Relaxed structures: Fm-3m AgBr(100) on R-3m Ba3Nb2O8(01-12)

6 cells of AgBr(100) on 2 of Ba3Nb2O8(01-12), with [011] along [01-1-1]; the film is strained by −1.3% and −2.5% in the plane and +2.1% along its normal. The learned potential PET-MAD placed the film on the substrate, for up to three pairs of terminations. DFT then relaxed up to 6 Å on each side of the interface, with the rest of the substrate held and the rest of the film rigid, and the same atoms of each slab alone.

The interface (48 Ag, 24 Ba, 48 Br, 16 Nb and 64 O atoms), relaxed in r2SCAN+rVV10:
200
Lattice="0 7.9162 0 -12.0121 0 0 0 0 56" pbc="T T F"
O -6.554 5.894 7.248
O -0.548 5.894 7.248
Ba -8.877 4.947 7.824
Ba -2.871 4.947 7.824
O -6.55 0.85 8.215
O -0.544 0.85 8.215
Nb -6.055 7.051 8.581
Nb -0.049 7.051 8.581
O -10.221 6.821 9.049
O -4.215 6.821 9.049
O -10.353 3.398 9.413
O -4.347 3.398 9.413
O -7.542 3.591 9.545
O -1.536 3.591 9.545
Ba -8.752 1.135 9.691
Ba -2.746 1.135 9.691
O -7.221 6.671 9.992
O -1.215 6.671 9.992
Nb -11.928 3.256 10.397
Nb -5.923 3.256 10.397
O -6.07 1.651 11.295
O -0.064 1.651 11.295
Ba -8.991 5.156 11.439
Ba -2.985 5.156 11.439
O -11.775 4.549 11.712
O -5.769 4.549 11.712
O -9.079 7.822 12.049
O -3.073 7.822 12.049
Ba -6.01 7.215 12.404
Ba -0.004 7.215 12.404
O -8.968 2.883 12.605
O -2.962 2.883 12.605
Nb -9.009 1.216 13.37
Nb -3.003 1.216 13.37
O -10.517 5.683 14.082
O -7.501 5.683 14.082
O -4.511 5.683 14.082
O -1.495 5.683 14.082
Ba -6.006 3.359 14.254
Ba 0 3.359 14.254
O -10.517 1.036 14.426
O -7.501 1.036 14.426
O -4.511 1.036 14.426
O -1.495 1.036 14.426
Nb -9.009 5.503 15.138
Nb -3.003 5.503 15.138
O -9.009 3.849 15.944
O -3.003 3.849 15.944
Ba -6.006 7.45 16.118
Ba 0 7.45 16.118
O -9.009 6.827 16.43
O -3.003 6.827 16.43
O -6.006 2.17 16.754
O 0 2.17 16.754
Ba -9.009 1.547 17.066
Ba -3.003 1.547 17.066
O -6.006 5.148 17.24
O 0 5.148 17.24
Nb -6.006 3.494 18.046
Nb 0 3.494 18.046
O -10.504 0.045 18.758
O -7.514 0.045 18.758
O -4.498 0.045 18.758
O -1.508 0.045 18.758
Ba -9.009 5.638 18.93
Ba -3.003 5.638 18.93
O -10.504 3.314 19.102
O -7.514 3.314 19.102
O -4.498 3.314 19.102
O -1.508 3.314 19.102
Nb -6.006 7.781 19.814
Nb 0 7.781 19.814
O -12.002 6.125 20.598
O -5.968 6.123 20.581
Ba -8.979 1.827 20.82
Ba -3.023 1.774 20.82
O -5.985 1.171 21.116
O -0.054 1.191 21.132
O -9.137 4.462 21.46
O -2.848 4.459 21.478
Ba -5.933 3.865 21.739
Ba -11.998 3.852 21.777
O -9.103 7.393 21.872
O -2.764 7.388 22.067
Nb -2.925 5.714 22.843
Nb -9.027 5.778 22.757
O -4.304 2.296 23.238
O -7.457 2.344 23.338
Ba -5.963 7.849 23.519
Ba -0.05 7.852 23.478
O -10.469 2.163 23.608
O -4.584 5.487 23.636
O -7.38 5.55 23.566
O -1.383 5.426 23.835
O -10.574 5.565 23.769
O -1.41 2.159 24.178
Nb -8.835 1.946 24.5
Nb -3.21 1.946 24.683
O -8.419 0.208 24.989
O -3.695 0.19 25.055
Ba -6.129 4.126 25.35
Ba -11.771 3.969 25.412
O -8.698 3.259 25.779
O -3.794 3.129 25.955
Ag -4.214 7.131 26.937
Ag -8.098 7.273 27.031
Br -10.731 1.345 27.438
Br -6.365 1.545 27.706
Br -1.918 5.117 27.758
Br -9.997 5.554 27.936
Br -2.318 0.986 28.063
Ag -8.62 3.119 28.146
Br -6.01 5.71 28.131
Ag -4.117 3.204 28.244
Ag -0.215 7.059 28.503
Ag -0.547 2.857 28.816
Ag -5.945 1.778 30.516
Ag -10.063 1.932 30.455
Ag -2.054 5.933 30.634
Br -8.015 3.718 30.834
Br -4.019 3.824 30.905
Ag -9.912 5.883 30.886
Br -8.102 7.874 30.867
Ag -2.162 1.804 31.011
Ag -6.176 5.821 31.027
Br -4.108 7.677 31.013
Br -11.999 0.08 31.056
Br -11.997 4.087 31.055
Br -10.056 1.873 33.859
Br -6.051 1.873 33.859
Br -2.047 1.873 33.859
Ag -8.053 3.852 33.859
Ag -4.05 3.852 33.859
Ag -0.045 3.852 33.859
Br -10.056 5.831 33.859
Br -6.051 5.831 33.859
Br -2.047 5.831 33.859
Ag -8.053 7.81 33.859
Ag -4.05 7.81 33.859
Ag -0.045 7.81 33.859
Ag -10.056 1.873 36.79
Ag -6.051 1.873 36.79
Ag -2.047 1.873 36.79
Br -8.053 3.852 36.79
Br -4.05 3.852 36.79
Br -0.045 3.852 36.79
Ag -10.056 5.831 36.79
Ag -6.051 5.831 36.79
Ag -2.047 5.831 36.79
Br -8.053 7.81 36.79
Br -4.05 7.81 36.79
Br -0.045 7.81 36.79
Br -10.056 1.873 39.722
Br -6.051 1.873 39.722
Br -2.047 1.873 39.722
Ag -8.053 3.852 39.722
Ag -4.05 3.852 39.722
Ag -0.045 3.852 39.722
Br -10.056 5.831 39.722
Br -6.051 5.831 39.722
Br -2.047 5.831 39.722
Ag -8.053 7.81 39.722
Ag -4.05 7.81 39.722
Ag -0.045 7.81 39.722
Ag -10.056 1.873 42.653
Ag -6.051 1.873 42.653
Ag -2.047 1.873 42.653
Br -8.053 3.852 42.653
Br -4.05 3.852 42.653
Br -0.045 3.852 42.653
Ag -10.056 5.831 42.653
Ag -6.051 5.831 42.653
Ag -2.047 5.831 42.653
Br -8.053 7.81 42.653
Br -4.05 7.81 42.653
Br -0.045 7.81 42.653
Br -10.056 1.874 45.517
Br -6.052 1.874 45.517
Br -2.048 1.874 45.517
Br -10.056 5.832 45.517
Br -6.052 5.832 45.517
Br -2.048 5.832 45.517
Ag -8.057 3.849 45.83
Ag -4.053 3.849 45.83
Ag -0.049 3.849 45.83
Ag -8.057 7.807 45.83
Ag -4.053 7.807 45.83
Ag -0.049 7.807 45.83
Ag -10.061 1.894 48.312
Ag -6.057 1.894 48.312
Ag -2.053 1.894 48.312
Ag -10.061 5.852 48.312
Ag -6.057 5.852 48.312
Ag -2.053 5.852 48.312
Br -8.059 3.874 48.703
Br -4.055 3.874 48.703
Br -0.051 3.874 48.703
Br -8.059 7.832 48.703
Br -4.055 7.832 48.703
Br -0.051 7.832 48.703

The strained slab of Fm-3m AgBr(100) alone (48 Ag and 48 Br atoms), relaxed in r2SCAN+rVV10:
96
Lattice="0 7.9162 0 -12.0121 0 0 0 0 34.56" pbc="T T F"
Br -10.302 1.108 6.821
Br -9.827 5.107 6.848
Br -1.8 5.074 6.82
Br -6.304 1.19 6.881
Br -2.279 1.163 6.866
Br -5.803 5.156 6.878
Ag -8.189 3.003 7.395
Ag -4.176 2.987 7.445
Ag -0.103 2.988 7.433
Ag -12.003 6.949 7.43
Ag -7.949 6.944 7.45
Ag -3.91 6.961 7.398
Ag -10.051 1.937 9.602
Ag -2.037 5.894 9.602
Ag -6.021 1.919 9.725
Ag -2.029 1.924 9.694
Ag -10.05 5.888 9.658
Ag -6.066 5.878 9.713
Br -12.005 3.902 10.072
Br -8.005 3.873 10.066
Br -3.98 3.894 10.073
Br -4.083 7.827 10.069
Br -8.106 7.856 10.078
Br -0.076 7.855 10.075
Br -10.044 1.864 12.94
Br -6.04 1.864 12.94
Br -2.036 1.864 12.94
Ag -8.042 3.843 12.94
Ag -4.038 3.843 12.94
Ag -0.034 3.843 12.94
Br -10.044 5.822 12.94
Br -6.04 5.822 12.94
Br -2.036 5.822 12.94
Ag -8.042 7.801 12.94
Ag -4.038 7.801 12.94
Ag -0.034 7.801 12.94
Ag -10.044 1.864 15.871
Ag -6.04 1.864 15.871
Ag -2.036 1.864 15.871
Br -8.042 3.843 15.871
Br -4.038 3.843 15.871
Br -0.034 3.843 15.871
Ag -10.044 5.822 15.871
Ag -6.04 5.822 15.871
Ag -2.036 5.822 15.871
Br -8.042 7.801 15.871
Br -4.038 7.801 15.871
Br -0.034 7.801 15.871
Br -10.044 1.864 18.803
Br -6.04 1.864 18.803
Br -2.036 1.864 18.803
Ag -8.042 3.843 18.803
Ag -4.038 3.843 18.803
Ag -0.034 3.843 18.803
Br -10.044 5.822 18.803
Br -6.04 5.822 18.803
Br -2.036 5.822 18.803
Ag -8.042 7.801 18.803
Ag -4.038 7.801 18.803
Ag -0.034 7.801 18.803
Ag -10.044 1.864 21.735
Ag -6.04 1.864 21.735
Ag -2.036 1.864 21.735
Br -8.042 3.843 21.735
Br -4.038 3.843 21.735
Br -0.034 3.843 21.735
Ag -10.044 5.822 21.735
Ag -6.04 5.822 21.735
Ag -2.036 5.822 21.735
Br -8.042 7.801 21.735
Br -4.038 7.801 21.735
Br -0.034 7.801 21.735
Br -10.045 1.865 24.598
Br -6.041 1.865 24.598
Br -2.037 1.865 24.598
Br -10.045 5.823 24.598
Br -6.041 5.823 24.598
Br -2.037 5.823 24.598
Ag -8.045 3.84 24.911
Ag -4.041 3.84 24.911
Ag -0.037 3.84 24.911
Ag -8.045 7.798 24.911
Ag -4.041 7.798 24.911
Ag -0.037 7.798 24.911
Ag -10.05 1.885 27.393
Ag -6.046 1.885 27.393
Ag -2.042 1.885 27.393
Ag -10.05 5.844 27.393
Ag -6.046 5.844 27.393
Ag -2.042 5.844 27.393
Br -8.047 3.865 27.785
Br -4.043 3.865 27.785
Br -0.039 3.865 27.785
Br -8.047 7.823 27.785
Br -4.043 7.823 27.785
Br -0.039 7.823 27.785
